Relaxed surfaces of Hg2GeSiAs4 (I-4)

Miller indices refer to the conventional cell with roughly a = 6.0 Å, c = 11.4 Å. A slab's termination, or an adsorbate's site, needn't be the most stable one. Unless it was free, the lattice is the bulk crystal's, which may come from another functional.

A (101) slab (12 As, 3 Ge, 6 Hg and 3 Si atoms), relaxed in r2SCAN+rVV10 with the first 10 atoms held:
24
Lattice="5.9165 0 0 -2.9583 6.3125 0 0 0 29.1219" pbc="T T F"
As 1.285 1.604 11.599
Hg 0 6.003 12.297
As -1.513 4.014 13.136
Ge 0 2.153 13.603
As 4.632 0.186 14.273
Si 2.958 4.617 14.91
As 1.513 2.81 15.406
Hg 2.958 0.767 16.217
As -1.674 5.144 16.825
Hg 0 3.23 17.523
As 1.105 0.285 7.733
Hg 2.902 2.016 7.981
Ge 0.126 4.96 8.021
As -1.121 3.125 9.201
Si -0.023 1.049 9.693
As 1.383 5.637 10.115
Hg 2.854 3.67 10.999
As 4.362 1.231 18.292
Ge 2.938 5.734 18.824
As 1.714 3.766 19.592
Si 3.064 1.824 20.176
As 1.261 0.28 20.771
Hg -0.547 4.205 21.105
As 4.768 1.799 21.842

A (110) slab (24 As, 6 Ge, 12 Hg and 6 Si atoms), relaxed in r2SCAN+rVV10 with the first 24 atoms held:
48
Lattice="8.3673 0 0 0 11.1529 0 0 0 26.6909" pbc="T T F"
As 6.389 1.425 11.092
As 2.205 7.001 11.092
Ge 0 0 11.254
Hg 4.184 0 11.254
Hg 0 5.576 11.254
Ge 4.184 5.576 11.254
As 1.979 1.425 11.415
As 6.162 7.001 11.415
As 4.022 4.152 13.232
As 8.206 9.728 13.232
Si 2.092 2.788 13.345
Hg 6.275 2.788 13.345
Hg 2.092 8.365 13.345
Si 6.275 8.365 13.345
As 0.162 4.152 13.459
As 4.345 9.728 13.459
As 2.205 1.425 15.276
As 6.389 7.001 15.276
Hg 0 0 15.437
Ge 4.184 0 15.437
Ge 0 5.576 15.437
Hg 4.184 5.576 15.437
As 6.162 1.425 15.599
As 1.979 7.001 15.599
As 6.818 2.473 7.097
As 1.783 6.821 7.518
Hg 8.053 0.432 7.919
Ge 7.907 6.582 8.091
As 8.215 4.096 8.448
As 4.005 9.958 8.82
Hg 5.91 8.252 8.975
As 4.433 4.504 9.062
Si 2.255 8.454 9.137
Si 6.234 2.984 9.324
As 0.164 9.597 9.396
Hg 2.198 3.249 9.526
Hg 6.169 8.825 17.165
As 8.203 4.02 17.295
Si 2.133 8.56 17.367
Si 6.112 2.878 17.554
As 3.934 10.08 17.629
Hg 2.458 2.675 17.716
As 4.363 4.382 17.87
As 0.153 9.672 18.243
Ge 0.46 1.006 18.6
Hg 0.314 6.008 18.772
As 6.584 1.245 19.172
As 1.549 8.049 19.594

A (103) slab (16 As, 4 Ge, 8 Hg and 4 Si atoms), relaxed in r2SCAN+rVV10 with the first 12 atoms held:
32
Lattice="5.9165 0 0 -2.9583 10.4814 0 0 0 26.33" pbc="T T F"
Hg 0 1.945 11.005
As 4.243 3.952 11.354
Hg 0 5.934 11.792
As -1.445 8.109 12.108
Si 0 9.922 12.579
As 1.674 1.389 12.964
Ge 2.958 3.429 13.366
As 1.445 5.275 13.888
Hg 2.958 7.417 14.153
As 1.285 9.424 14.502
Hg 0 0.924 14.94
As 4.472 3.099 15.255
As 4.321 4.552 7.545
As -2.007 8.895 7.978
Ge -0.656 2.342 8.06
Hg -0.496 6.808 8.282
As 1.599 2.565 8.898
Hg 2.569 0.09 9.005
Si 2.942 4.443 9.403
As 1.64 6.375 9.808
Ge 2.984 8.385 10.152
As 1.488 10.248 10.781
Si 0.103 4.762 15.804
As -1.139 6.834 16.047
Ge 0.037 8.953 16.51
As 1.765 0.528 16.923
Hg 2.993 3.057 17.457
Hg 3.052 7.429 17.773
Si 5.706 0.509 18.04
As 0.816 4.276 18.043
As 1.38 9.123 18.623
As 5.172 2.555 18.969

A (100) slab (16 As, 4 Ge, 8 Hg and 4 Si atoms), relaxed in r2SCAN+rVV10 with the first 16 atoms held:
32
Lattice="5.9165 0 0 0 11.1529 0 0 0 27.418" pbc="T T F"
Hg 0 0 11.473
Hg 2.958 2.788 11.473
Ge 0 5.576 11.473
Si 2.958 8.365 11.473
As 1.513 7.001 12.758
As 4.243 9.728 12.918
As 4.632 4.152 12.987
As 1.445 1.425 13.147
Ge 2.958 0 14.431
Si 0 2.788 14.431
Hg 2.958 5.576 14.431
Hg 0 8.365 14.431
As 4.472 1.425 15.716
As 1.285 4.152 15.876
As 1.674 9.728 15.945
As 4.403 7.001 16.105
As 3.847 3.563 7.052
As 1.881 1.894 7.291
Si 5.764 2.905 8.453
Hg 3.435 5.396 8.853
Ge 2.679 0.408 9.054
As 4.64 1.415 9.862
As 1.201 4.249 9.888
As 1.578 9.593 9.879
As 4.625 7.243 10.164
Hg 3.694 3.648 17.178
Hg 5.488 10.627 17.226
Ge 5.728 5.383 17.359
Si 2.859 8.228 17.408
As 1.621 6.552 18.73
As 3.768 9.742 19.017
Hg 5.704 8.176 19.314

A (121) slab (16 As, 4 Ge, 8 Hg and 4 Si atoms), relaxed in r2SCAN+rVV10 with the first 13 atoms held:
32
Lattice="6.9713 0 0 0.5607 10.8764 0 0 0 24.1781" pbc="T T F"
As 7.348 8.521 10.541
Ge 5.021 7.787 10.672
As 5.929 1.757 11.041
Hg 3.486 0.805 11.315
As 4.974 5.475 11.46
Hg 2.511 4.698 11.959
As 3.785 9.218 12.219
Si 1.536 8.592 12.603
As 2.327 2.343 13.116
Ge 6.971 1.609 13.246
As 1.468 6.455 13.616
Hg 5.996 5.503 13.89
As 7.484 10.173 14.035
As 5.394 0.924 7.231
Ge 2.317 3.029 7.789
As 4.86 3.298 7.884
As 4.336 8.1 8.312
Si 4.315 10.505 8.292
Hg 2.062 6.96 9.043
As 2.073 0.924 9.088
Hg 7.214 10.728 9.257
As 1.32 4.504 9.592
Si 5.991 3.863 9.977
As 5.664 3.02 14.703
Hg 4.935 9.361 14.667
Si 3.481 2.294 15.246
Ge 3.111 6.112 15.37
Hg 2.235 10.548 15.795
As 5.131 7.064 15.942
Hg 0.54 3.488 16.323
As 3.882 0.416 16.601
As 2.931 4.103 16.769

A (211) slab (16 As, 4 Ge, 8 Hg and 4 Si atoms), relaxed in r2SCAN+rVV10 with the first 13 atoms held:
32
Lattice="6.9713 0 0 -0.5607 10.8764 0 0 0 23.9689" pbc="T T F"
As 4.084 9.877 10.074
Hg 5.436 5.373 10.288
As 2.993 6.239 10.771
Hg 4.461 1.48 10.932
As 1.998 2.381 11.132
Si 2.925 8.463 11.575
As 0.676 9.176 11.75
Ge 1.95 4.569 12.219
As 6.594 5.178 12.648
Hg 0.975 0.675 12.863
As 5.503 1.54 13.346
Hg 6.411 7.658 13.506
As 3.948 8.559 13.707
Ge 4.517 4.14 7.343
As 2.099 3.696 7.382
As 0.556 0.219 7.972
As 6.135 7.152 8.347
Hg 2.31 10.27 8.363
Hg 1.38 5.933 8.553
Si 0.949 2.399 8.991
As 5.618 2.944 9.15
Ge 6.413 9.199 9.569
Si 5.416 3.665 14.266
As 3.216 4.738 14.373
Ge 3.924 10.805 14.768
Hg 2.186 7.378 15.154
As 2.275 0.734 15.278
Hg 1.479 3.363 15.629
Si 0.171 10.133 16.032
As -0.035 7.869 16.275
As 6.091 3.027 16.543
As 5.831 0.489 16.8

A (102) slab (24 As, 6 Ge, 12 Hg and 6 Si atoms), relaxed in r2SCAN+rVV10 with the first 16 atoms held:
48
Lattice="5.9165 0 0 0 16.2606 0 0 0 24.5519" pbc="T T F"
As 1.513 3.867 11.128
Hg 2.958 1.672 11.239
Si 2.958 5.737 11.239
As 1.674 7.724 11.24
Ge 2.958 9.802 11.239
Hg 2.958 13.867 11.239
As 1.285 15.904 11.193
As 1.445 11.714 11.395
As 4.243 5.621 13.222
As 4.472 9.845 13.157
Hg 0 3.584 13.268
Hg 0 7.65 13.268
Si 0 11.715 13.268
As 4.632 13.701 13.269
Ge 0 15.78 13.268
As 4.403 1.431 13.424
As 1.299 8.321 6.741
As 0.978 3.862 6.911
As 1.614 12.013 6.945
As 1.285 15.86 7.245
Hg 2.324 6.008 7.479
Hg 2.551 1.96 7.631
Si 2.465 9.994 7.705
Ge 2.635 13.986 7.862
Ge 0.034 3.812 9.134
Hg 0.105 7.698 9.078
Hg 0.037 11.792 9.145
As 4.624 1.738 9.196
As 4.248 9.799 9.182
As 4.594 14.059 9.161
Si 0.006 16.042 9.208
As 4.335 5.688 9.281
As 1.287 11.763 15.235
As 1.657 3.417 15.314
Ge 2.953 5.464 15.295
As 1.472 15.861 15.264
Si 3.001 1.445 15.377
As 1.579 7.507 15.398
Hg 2.972 9.766 15.351
Hg 3.12 13.814 15.465
Si 5.577 7.524 16.614
Ge 5.432 11.522 16.843
Hg 5.49 3.316 16.886
Hg 5.344 15.538 16.998
As 4.327 5.712 17.3
As 3.906 1.391 17.526
As 4.558 9.397 17.54
As 4.268 13.282 17.832

A (123) slab (40 As, 10 Ge, 20 Hg and 10 Si atoms), relaxed in r2SCAN+rVV10 with the first 28 atoms held:
80
Lattice="13.2298 0 0 2.646 13.6893 0 0 0 24.9185" pbc="T T F"
Hg 13.23 1.564 10.842
Hg 14.553 8.409 10.842
As 2.174 0.102 11.14
As 3.497 6.947 11.14
Ge 11.907 5.37 11.381
Ge 13.23 12.215 11.381
As 13.835 3.935 11.823
As 15.158 10.78 11.823
Si 9.261 2.331 11.92
Si 10.584 9.176 11.92
As 11.056 0.804 12.126
As 12.379 7.649 12.126
Hg 7.938 6.137 12.459
Hg 9.261 12.982 12.459
As 9.979 4.483 12.592
As 11.302 11.328 12.592
Hg 5.292 3.098 12.998
Hg 6.615 9.943 12.998
As 7.466 1.637 13.296
As 8.789 8.481 13.296
Ge 2.646 0.06 13.537
Ge 3.969 6.904 13.537
As 5.897 5.47 13.979
As 7.22 12.314 13.979
Si 1.323 3.866 14.076
Si 2.646 10.71 14.076
As 3.118 2.338 14.282
As 4.441 9.183 14.282
As 13.493 8.45 6.816
As 2.531 0.802 7.625
As 3.904 7.411 7.657
As 3.319 11.19 7.652
As 2.342 5.521 7.975
As 13.38 1.197 8.136
Ge 2.181 9.094 8.221
Hg 12.094 9.908 8.427
Si 13.728 6.843 8.524
Si 15.14 12.765 8.462
Ge 7.746 10.557 8.744
Hg 11.346 2.947 8.824
Ge 6.583 3.762 8.798
As 11.68 5.602 8.953
As 12.873 12.431 8.986
Hg 9.289 6.927 9.22
Hg 7.629 0.28 9.277
Si 3.818 0.794 9.644
As 8.751 2.567 9.586
Si 5.22 7.558 9.716
As 9.843 9.438 9.675
As 6.997 5.961 9.925
As 8.142 12.766 9.935
Hg 4.052 11.413 10.271
As 4.834 2.839 10.358
Hg 2.78 4.472 10.399
As 6.029 9.695 10.396
As 1.899 6.138 14.601
As 3.19 12.994 14.582
Hg 11.891 1.464 14.676
Hg 12.947 7.91 14.805
Hg 10.65 4.696 15.209
Hg 11.489 11.614 15.226
Ge 8.034 1.59 15.701
Ge 9.348 8.306 15.689
As 9.961 0.163 15.832
As 13.016 3.48 15.763
As 14.494 10.01 15.823
Si 6.7 5.295 16.232
Si 8.038 12.19 16.239
Hg 4.591 2.454 16.516
As 11.233 7.006 16.465
As 8.535 3.829 16.59
Ge 3.302 8.838 16.562
Hg 4.593 12.484 16.603
Hg 3.348 5.749 16.667
As 9.724 10.543 16.728
As 6.289 0.542 17.102
As 7.666 7.254 17.154
Hg 6.192 9.314 17.226
As 5.171 4.619 17.924
As 6.479 11.757 18.029

A (123) slab (40 As, 10 Ge, 20 Hg and 10 Si atoms), relaxed in r2SCAN+rVV10 with the first 28 atoms held:
80
Lattice="13.2298 0 0 2.646 13.6893 0 0 0 24.9185" pbc="T T F"
Hg 13.23 1.564 10.842
Hg 14.553 8.409 10.842
As 2.174 0.102 11.14
As 3.497 6.947 11.14
Ge 11.907 5.37 11.381
Ge 13.23 12.215 11.381
As 13.835 3.935 11.823
As 15.158 10.78 11.823
Si 9.261 2.331 11.92
Si 10.584 9.176 11.92
As 11.056 0.804 12.126
As 12.379 7.649 12.126
Hg 7.938 6.137 12.459
Hg 9.261 12.982 12.459
As 9.979 4.483 12.592
As 11.302 11.328 12.592
Hg 5.292 3.098 12.998
Hg 6.615 9.943 12.998
As 7.466 1.637 13.296
As 8.789 8.481 13.296
Ge 2.646 0.06 13.537
Ge 3.969 6.904 13.537
As 5.897 5.47 13.979
As 7.22 12.314 13.979
Si 1.323 3.866 14.076
Si 2.646 10.71 14.076
As 3.118 2.338 14.282
As 4.441 9.183 14.282
As 13.489 8.449 6.826
As 2.54 0.941 7.627
As 3.319 11.166 7.631
As 3.904 7.405 7.654
As 2.339 5.52 7.977
As 13.381 1.186 8.121
Ge 2.184 9.082 8.226
Hg 12.111 9.93 8.436
Si 13.722 6.839 8.532
Si 15.159 12.743 8.469
Hg 11.353 2.929 8.835
Ge 6.58 3.769 8.788
Ge 7.749 10.554 8.755
As 11.677 5.594 8.953
As 12.886 12.447 8.984
Hg 9.292 6.928 9.221
Hg 7.607 0.301 9.286
Si 3.814 0.806 9.648
As 8.749 2.574 9.588
Si 5.22 7.556 9.714
As 9.852 9.441 9.672
As 6.996 5.963 9.927
As 8.129 12.768 9.937
Hg 4.043 11.415 10.257
As 4.836 2.843 10.362
Hg 2.777 4.469 10.4
As 6.023 9.696 10.395
As 1.9 6.135 14.603
As 3.188 12.995 14.572
Hg 11.876 1.467 14.661
Hg 12.967 7.935 14.805
Hg 10.65 4.716 15.207
Hg 11.505 11.651 15.232
Ge 8.038 1.584 15.7
Ge 9.346 8.317 15.69
As 13.014 3.471 15.759
As 14.505 10.019 15.835
As 9.976 0.172 15.897
Si 6.704 5.293 16.232
Si 8.038 12.193 16.24
As 11.238 7.014 16.444
Hg 4.591 2.458 16.52
As 8.532 3.823 16.578
Ge 3.315 8.849 16.567
Hg 4.589 12.489 16.595
Hg 3.349 5.741 16.665
As 9.724 10.55 16.711
As 6.283 0.544 17.1
As 7.673 7.25 17.155
Hg 6.192 9.305 17.223
As 5.176 4.623 17.926
As 6.472 11.753 18.022

A (114) slab (20 As, 5 Ge, 10 Hg and 5 Si atoms), relaxed in r2SCAN+rVV10 with the first 16 atoms held:
40
Lattice="8.3673 0 0 4.1836 10.0552 0 0 0 24.6823" pbc="T T F"
As 10.346 9.011 10.472
Si 6.275 6.38 10.588
Hg 10.459 6.38 10.588
As 6.389 8.742 10.652
As 8.529 2.236 11.71
Hg 4.184 9.666 11.748
Ge 8.367 9.666 11.748
As 4.022 2.048 11.836
As 6.162 5.53 12.793
Si 2.092 2.898 12.908
Hg 6.275 2.898 12.908
As 2.205 5.26 12.972
As 8.529 8.81 14.03
Ge 4.184 6.185 14.068
Hg 8.367 6.185 14.068
As 4.022 8.622 14.156
As 11.517 9.055 6.558
As 8.979 9.249 6.59
As 1.77 2.482 7.751
Hg 8.369 7.154 7.813
Ge 4.738 7.683 7.765
As 6.287 2.324 8.14
Hg 5.991 10.039 8.321
Si 6.141 0.017 8.366
Hg 3.887 2.687 9.244
Ge 8.332 2.905 9.347
As 4.38 5.848 9.255
As 8.206 5.386 9.613
As 1.891 2.041 15.13
Si 10.406 9.468 15.248
As 6.634 1.76 15.282
Hg 6.231 9.444 15.315
Hg 4.286 2.557 15.801
As 4.682 5.332 16.359
As 8.651 4.961 16.505
Si 6.854 6.319 16.749
Ge 8.477 2.487 16.848
Hg 10.911 6.645 17.098
As 9.72 8.865 17.498
As 7.245 8.452 17.561

A (116) slab (28 As, 7 Ge, 14 Hg and 7 Si atoms), relaxed in r2SCAN+rVV10 with the first 24 atoms held:
56
Lattice="8.3673 0 0 0 13.7339 0 0 0 24.8308" pbc="T T F"
Si 2.092 1.485 10.467
Hg 6.275 1.485 10.467
Ge 0 8.352 10.467
Hg 4.184 8.352 10.467
As 6.162 4.098 10.798
As 2.205 3.802 10.93
As 4.345 10.945 10.874
As 8.206 10.738 10.966
Hg 0 4.528 12.166
Ge 4.184 4.528 12.166
Hg 2.092 11.395 12.166
Si 6.275 11.395 12.166
As 1.979 0.275 12.497
As 0.162 7.122 12.573
As 6.389 13.713 12.628
As 4.022 6.915 12.665
Ge 0 0.705 13.865
Hg 4.184 0.705 13.865
Si 2.092 7.572 13.865
Hg 6.275 7.572 13.865
As 6.162 10.185 14.196
As 4.345 3.299 14.271
As 2.205 9.89 14.327
As 8.206 3.092 14.363
As 6.056 11.978 7.084
As 4.473 5.132 7.172
Ge 0.94 2.761 7.323
As 8.096 4.809 7.326
As 2.179 11.56 7.363
Hg 6.929 9.598 7.505
Si 1.199 9.539 7.588
Hg 4.143 2.707 7.769
Hg 2.143 5.278 8.491
Ge 4.227 11.993 8.65
Si 6.248 5.285 8.729
Hg 8.168 12.353 8.651
As 1.985 7.917 9.12
As 0.175 1.201 9.158
As 6.374 7.625 9.219
As 4.027 0.676 9.315
Si 6.21 3.671 15.596
Hg 0.018 10.385 15.65
Ge 4.251 10.532 15.599
Hg 2.057 3.534 15.662
As 1.727 6.321 15.917
As 0.518 13.182 15.993
As 5.979 5.979 16.075
As 4.521 12.9 16.125
Si 2.651 0.345 16.605
Ge 7.897 7.174 16.686
Hg 6.913 0.73 17.041
Hg 3.714 7.534 17.016
As 5.545 2.749 17.749
As 3.071 2.299 17.776
As 7.419 9.223 17.824
As 4.97 9.589 17.821

A (100) slab (48 As, 12 Ge, 24 Hg and 12 Si atoms), relaxed in r2SCAN+rVV10 with the first 36 atoms held:
96
Lattice="11.1529 0 0 0 17.7496 0 0 0 26.0416" pbc="T T F"
Si 2.788 0 11.542
Hg 8.365 0 11.542
Ge 0 2.958 11.542
Hg 5.576 2.958 11.542
Si 2.788 5.917 11.542
Hg 8.365 5.917 11.542
Ge 0 8.875 11.542
Hg 5.576 8.875 11.542
Si 2.788 11.833 11.542
Hg 8.365 11.833 11.542
Ge 0 14.791 11.542
Hg 5.576 14.791 11.542
As 1.425 1.445 12.826
As 1.425 7.361 12.826
As 1.425 13.278 12.826
As 4.152 4.632 12.987
As 4.152 10.548 12.987
As 4.152 16.465 12.987
As 9.728 4.243 13.055
As 9.728 10.159 13.055
As 9.728 16.076 13.055
As 7.001 1.513 13.215
As 7.001 7.43 13.215
As 7.001 13.346 13.215
Hg 0 0 14.5
Ge 5.576 0 14.5
Hg 2.788 2.958 14.5
Si 8.365 2.958 14.5
Hg 0 5.917 14.5
Ge 5.576 5.917 14.5
Hg 2.788 8.875 14.5
Si 8.365 8.875 14.5
Hg 0 11.833 14.5
Ge 5.576 11.833 14.5
Hg 2.788 14.791 14.5
Si 8.365 14.791 14.5
As 4.935 3.939 6.987
As 8.973 5.149 6.981
As 8.947 10.738 7.098
As 6.594 2.065 7.187
Hg 4.777 14.822 7.201
As 7.307 7.06 7.262
As 7.217 12.693 7.381
Ge 5.33 17.679 8.213
Si 8.166 3.353 8.423
Ge 5.682 5.722 8.606
Si 8.289 8.916 8.58
Hg 3.904 9.502 8.6
Hg 3.295 3.214 8.838
Hg 10.764 5.572 8.76
Hg 10.829 11.153 8.778
Ge 5.463 11.594 8.832
Si 7.939 14.313 9.051
Hg 0.083 0.12 9.466
As 7.021 16.329 9.682
As 9.537 1.925 9.902
As 4.128 7.137 9.93
As 9.759 7.686 10.007
As 4.008 13.182 9.992
As 9.861 13.457 9.979
As 4.245 1.133 10.129
As 6.998 4.427 10.091
As 7.029 10.224 10.051
As 1.435 4.459 10.215
As 1.586 10.241 10.227
As 1.685 16.061 10.187
As 7.011 4.416 15.826
As 7.162 16.383 15.814
As 9.821 7.742 15.913
As 7.261 10.563 15.854
As 4.182 1.189 16.034
As 1.422 4.447 15.951
As 1.452 16.401 15.991
As 9.704 1.738 16.111
As 3.96 6.95 16.14
As 4.285 13.168 16.063
As 9.584 13.442 16.05
As 1.444 10.295 16.36
Hg 5.659 8.755 16.575
Si 2.363 12.312 16.991
Hg 8.872 5.66 17.203
Ge 11.04 15.031 17.209
Hg 5.188 3.302 17.281
Hg 5.253 15.471 17.263
Ge 0.105 3.153 17.436
Hg 9.481 17.123 17.442
Si 2.713 17.708 17.461
Si 2.589 5.522 17.618
Ge 10.906 8.946 17.828
As 1.641 13.932 18.661
As 1.73 1.815 18.779
Hg 10.354 11.803 18.84
As 1.018 6.81 18.855
As 3.371 15.886 18.944
As 3.396 3.726 19.06
As 10.511 4.935 19.055
